Relaxed structures from a DFT study of MoO2Br2 adsorbed on Si-terminated tetragonal MoSi2(112)

They can include metastable forms and reference structures, such as a clean host or a free molecule. Learned potentials proposed many of the starting structures, and made any amorphous part.

A slab (Br2Mo25O2Si60, net moment 0.7 μB), relaxed in rev-vdW-DF2 with the first 48 atoms held:
89
Lattice="12.8556 0 0 -3.222 9.6417 0 0 0 25" pbc="T T F"
Si 3.178 3.18 6
Si 9.606 3.18 6
Si -0.039 6.394 6
Si 6.389 6.394 6
Si 3.172 9.608 6
Si 9.6 9.608 6
Si 5.609 2.397 6.673
Si 12.036 2.397 6.673
Si 2.392 5.611 6.673
Si 8.82 5.611 6.673
Si -0.825 8.825 6.673
Si 5.603 8.825 6.673
Mo 1.581 1.583 7.321
Mo 8.009 1.583 7.321
Mo 4.793 4.797 7.321
Mo 11.22 4.797 7.321
Mo 1.576 8.011 7.321
Mo 8.004 8.011 7.321
Si 3.982 0.769 7.968
Si 10.41 0.769 7.968
Si 0.765 3.983 7.968
Si 7.193 3.983 7.968
Si 3.977 7.197 7.968
Si 10.404 7.197 7.968
Si 3.196 3.199 8.641
Si 9.624 3.199 8.641
Si -0.02 6.413 8.641
Si 6.407 6.413 8.641
Si 3.191 9.627 8.641
Si 9.619 9.627 8.641
Mo 5.597 2.385 9.289
Mo 12.024 2.385 9.289
Mo 2.38 5.599 9.289
Mo 8.808 5.599 9.289
Mo -0.836 8.813 9.289
Mo 5.591 8.813 9.289
Si 1.57 1.571 9.937
Si 7.997 1.571 9.937
Si 4.781 4.785 9.937
Si 11.209 4.785 9.937
Si 1.564 7.999 9.937
Si 7.992 7.999 9.937
Si 4 0.787 10.609
Si 10.428 0.787 10.609
Si 0.784 4.001 10.609
Si 7.212 4.001 10.609
Si 3.995 7.215 10.609
Si 10.423 7.215 10.609
Mo 3.187 3.182 11.271
Mo 9.626 3.182 11.285
Mo -0.032 6.434 11.275
Mo 6.393 6.4 11.257
Mo 3.18 9.619 11.264
Mo 9.619 9.626 11.303
Si 5.614 2.397 11.843
Si 2.395 5.622 11.845
Si 8.831 5.585 11.842
Si 12.05 2.373 11.863
Si -0.848 8.847 11.866
Si 5.596 8.825 11.851
Si 1.571 1.643 12.642
Si 7.949 7.967 12.639
Si 7.999 1.569 12.734
Si 4.801 4.827 12.703
Si 11.228 4.793 12.722
Si 1.578 8.029 12.702
Mo 0.807 4.027 13.106
Mo 10.431 7.196 13.148
Mo 3.992 0.805 13.193
Mo 10.465 0.774 13.185
Mo 7.232 4.018 13.172
Mo 4.003 7.242 13.18
Si 9.554 3.204 13.882
Si 3.204 3.272 13.869
Si -0.032 6.371 13.872
Si 6.335 6.412 13.881
Si 3.143 9.629 13.871
Si 9.44 9.404 13.954
Si 5.63 2.499 14.319
Si 8.694 5.855 14.311
Si -0.809 8.837 14.349
Si 5.571 8.973 14.332
Si 11.861 2.701 14.394
Si 2.362 5.691 14.401
O 1.093 0.089 15.164
Mo 1.603 2.118 15.348
O -0.288 2.386 15.854
Br 2.052 4.619 16.596
Br 3.463 1.359 16.829

A slab (Br2Mo25O2Si60), relaxed in rev-vdW-DF2 with the first 48 atoms held:
89
Lattice="12.8556 0 0 -3.222 9.6417 0 0 0 25" pbc="T T F"
Si 3.178 3.18 6
Si 9.606 3.18 6
Si -0.039 6.394 6
Si 6.389 6.394 6
Si 3.172 9.608 6
Si 9.6 9.608 6
Si 5.609 2.397 6.673
Si 12.036 2.397 6.673
Si 2.392 5.611 6.673
Si 8.82 5.611 6.673
Si -0.825 8.825 6.673
Si 5.603 8.825 6.673
Mo 1.581 1.583 7.321
Mo 8.009 1.583 7.321
Mo 4.793 4.797 7.321
Mo 11.22 4.797 7.321
Mo 1.576 8.011 7.321
Mo 8.004 8.011 7.321
Si 3.982 0.769 7.968
Si 10.41 0.769 7.968
Si 0.765 3.983 7.968
Si 7.193 3.983 7.968
Si 3.977 7.197 7.968
Si 10.404 7.197 7.968
Si 3.196 3.199 8.641
Si 9.624 3.199 8.641
Si -0.02 6.413 8.641
Si 6.407 6.413 8.641
Si 3.191 9.627 8.641
Si 9.619 9.627 8.641
Mo 5.597 2.385 9.289
Mo 12.024 2.385 9.289
Mo 2.38 5.599 9.289
Mo 8.808 5.599 9.289
Mo -0.836 8.813 9.289
Mo 5.591 8.813 9.289
Si 1.57 1.571 9.937
Si 7.997 1.571 9.937
Si 4.781 4.785 9.937
Si 11.209 4.785 9.937
Si 1.564 7.999 9.937
Si 7.992 7.999 9.937
Si 4 0.787 10.609
Si 10.428 0.787 10.609
Si 0.784 4.001 10.609
Si 7.212 4.001 10.609
Si 3.995 7.215 10.609
Si 10.423 7.215 10.609
Mo 9.608 3.179 11.209
Mo 3.182 3.197 11.274
Mo -0.024 6.375 11.288
Mo 6.409 6.403 11.287
Mo 3.18 9.621 11.264
Mo 9.612 9.637 11.276
Si 5.614 2.411 11.847
Si 11.993 2.426 11.843
Si 8.847 5.565 11.846
Si 5.6 8.825 11.843
Si 2.378 5.603 11.867
Si -0.829 8.838 11.853
Si 11.163 4.749 12.617
Si 1.587 1.579 12.716
Si 8.039 1.602 12.704
Si 4.805 4.786 12.736
Si 1.606 8.02 12.698
Si 8.012 7.995 12.702
Mo -2.391 7.198 13.138
Mo 4.027 0.832 13.169
Mo 10.443 0.794 13.153
Mo 0.772 4.042 13.236
Mo 7.249 4.019 13.182
Mo 4.015 7.244 13.178
Si 3.213 3.166 13.873
Si 0.001 6.431 13.901
Si 6.379 6.416 13.884
Si 9.679 9.47 13.873
Si 3.203 9.602 13.863
Si 9.569 3.065 14.202
Si -0.578 2.061 14.262
Si 5.834 2.333 14.324
Si -0.534 8.739 14.335
Si 5.671 8.888 14.324
Si 2.629 5.53 14.367
Si 8.748 5.768 14.381
O -0.223 3.352 15.249
Mo -1.548 4.935 15.152
O 9.607 5.604 15.81
Br 9.322 2.478 16.505
Br -0.134 5.974 16.974

A slab (Br2Mo25O2Si60), relaxed in rev-vdW-DF2 with the first 48 atoms held:
89
Lattice="12.8556 0 0 -3.222 9.6417 0 0 0 25" pbc="T T F"
Si 3.178 3.18 6
Si 9.606 3.18 6
Si -0.039 6.394 6
Si 6.389 6.394 6
Si 3.172 9.608 6
Si 9.6 9.608 6
Si 5.609 2.397 6.673
Si 12.036 2.397 6.673
Si 2.392 5.611 6.673
Si 8.82 5.611 6.673
Si -0.825 8.825 6.673
Si 5.603 8.825 6.673
Mo 1.581 1.583 7.321
Mo 8.009 1.583 7.321
Mo 4.793 4.797 7.321
Mo 11.22 4.797 7.321
Mo 1.576 8.011 7.321
Mo 8.004 8.011 7.321
Si 3.982 0.769 7.968
Si 10.41 0.769 7.968
Si 0.765 3.983 7.968
Si 7.193 3.983 7.968
Si 3.977 7.197 7.968
Si 10.404 7.197 7.968
Si 3.196 3.199 8.641
Si 9.624 3.199 8.641
Si -0.02 6.413 8.641
Si 6.407 6.413 8.641
Si 3.191 9.627 8.641
Si 9.619 9.627 8.641
Mo 5.597 2.385 9.289
Mo 12.024 2.385 9.289
Mo 2.38 5.599 9.289
Mo 8.808 5.599 9.289
Mo -0.836 8.813 9.289
Mo 5.591 8.813 9.289
Si 1.57 1.571 9.937
Si 7.997 1.571 9.937
Si 4.781 4.785 9.937
Si 11.209 4.785 9.937
Si 1.564 7.999 9.937
Si 7.992 7.999 9.937
Si 4 0.787 10.609
Si 10.428 0.787 10.609
Si 0.784 4.001 10.609
Si 7.212 4.001 10.609
Si 3.995 7.215 10.609
Si 10.423 7.215 10.609
Mo 3.19 3.191 11.247
Mo 9.625 3.192 11.255
Mo -0.015 6.407 11.285
Mo 6.399 6.403 11.284
Mo 3.181 9.637 11.281
Mo 9.611 9.622 11.26
Si 12.035 2.401 11.844
Si -0.817 8.821 11.847
Si 5.595 2.413 11.854
Si 2.409 5.594 11.852
Si 8.819 5.612 11.854
Si 5.604 8.825 11.859
Si 4.786 4.783 12.606
Si 1.557 1.57 12.685
Si 8.019 1.573 12.743
Si 1.575 8.017 12.728
Si 8.004 8.007 12.732
Si 11.201 4.792 12.757
Mo 7.219 4.008 13.126
Mo 4.008 7.209 13.128
Mo 4.016 0.808 13.169
Mo 10.44 0.802 13.157
Mo 0.806 4.008 13.168
Mo 10.424 7.23 13.156
Si 3.148 3.149 13.835
Si 9.577 3.19 13.86
Si -0.095 6.427 13.886
Si 6.363 6.351 13.942
Si 3.223 9.54 13.878
Si 9.564 9.605 13.87
Si -0.807 2.474 14.305
Si -0.876 8.986 14.306
Si 5.84 2.269 14.396
Si 2.276 5.821 14.395
Si 8.869 5.657 14.452
Si 5.761 8.784 14.461
Mo 4.729 4.732 15.171
O 5.494 3.122 15.838
O 3.116 5.484 15.846
Br 8.864 5.64 16.734
Br 5.707 8.778 16.745

A slab (Br2Mo25O2Si60), relaxed in rev-vdW-DF2 with the first 48 atoms held:
89
Lattice="12.8556 0 0 -3.222 9.6417 0 0 0 25" pbc="T T F"
Si 3.178 3.18 6
Si 9.606 3.18 6
Si -0.039 6.394 6
Si 6.389 6.394 6
Si 3.172 9.608 6
Si 9.6 9.608 6
Si 5.609 2.397 6.673
Si 12.036 2.397 6.673
Si 2.392 5.611 6.673
Si 8.82 5.611 6.673
Si -0.825 8.825 6.673
Si 5.603 8.825 6.673
Mo 1.581 1.583 7.321
Mo 8.009 1.583 7.321
Mo 4.793 4.797 7.321
Mo 11.22 4.797 7.321
Mo 1.576 8.011 7.321
Mo 8.004 8.011 7.321
Si 3.982 0.769 7.968
Si 10.41 0.769 7.968
Si 0.765 3.983 7.968
Si 7.193 3.983 7.968
Si 3.977 7.197 7.968
Si 10.404 7.197 7.968
Si 3.196 3.199 8.641
Si 9.624 3.199 8.641
Si -0.02 6.413 8.641
Si 6.407 6.413 8.641
Si 3.191 9.627 8.641
Si 9.619 9.627 8.641
Mo 5.597 2.385 9.289
Mo 12.024 2.385 9.289
Mo 2.38 5.599 9.289
Mo 8.808 5.599 9.289
Mo -0.836 8.813 9.289
Mo 5.591 8.813 9.289
Si 1.57 1.571 9.937
Si 7.997 1.571 9.937
Si 4.781 4.785 9.937
Si 11.209 4.785 9.937
Si 1.564 7.999 9.937
Si 7.992 7.999 9.937
Si 4 0.787 10.609
Si 10.428 0.787 10.609
Si 0.784 4.001 10.609
Si 7.212 4.001 10.609
Si 3.995 7.215 10.609
Si 10.423 7.215 10.609
Mo 3.192 3.188 11.26
Mo 9.62 3.169 11.267
Mo -0.028 6.399 11.266
Mo 6.399 6.416 11.268
Mo 3.181 9.614 11.262
Mo 9.607 9.62 11.272
Si 5.604 2.407 11.845
Si 2.393 5.618 11.843
Si -0.829 8.826 11.848
Si 12.032 2.403 11.895
Si 8.826 5.612 11.854
Si 5.599 8.828 11.862
Si 1.622 1.591 12.646
Si 7.99 1.569 12.71
Si 4.797 4.787 12.74
Si 11.238 4.759 12.746
Si 1.584 7.991 12.722
Si 8.015 7.992 12.713
Mo 4.018 0.809 13.173
Mo 0.822 4.014 13.168
Mo 7.232 4.028 13.158
Mo -2.401 7.23 13.162
Mo 4.004 7.238 13.167
Mo 10.45 0.811 13.273
Si 3.216 3.148 13.869
Si 9.595 3.186 13.864
Si -0.006 6.325 13.873
Si 6.442 6.371 13.852
Si -3.166 9.538 13.89
Si 3.211 9.586 13.859
Si 5.812 2.317 14.326
Si 2.592 5.531 14.305
Si 9.052 5.516 14.349
Si -0.549 8.674 14.318
Si -0.331 2.23 14.522
Si 5.737 8.647 14.472
Mo 10.409 0.9 15.75
O 11.922 2.091 16.078
O 5.904 9.081 16.064
Br 8.853 8.795 16.558
Br 8.778 2.483 16.729
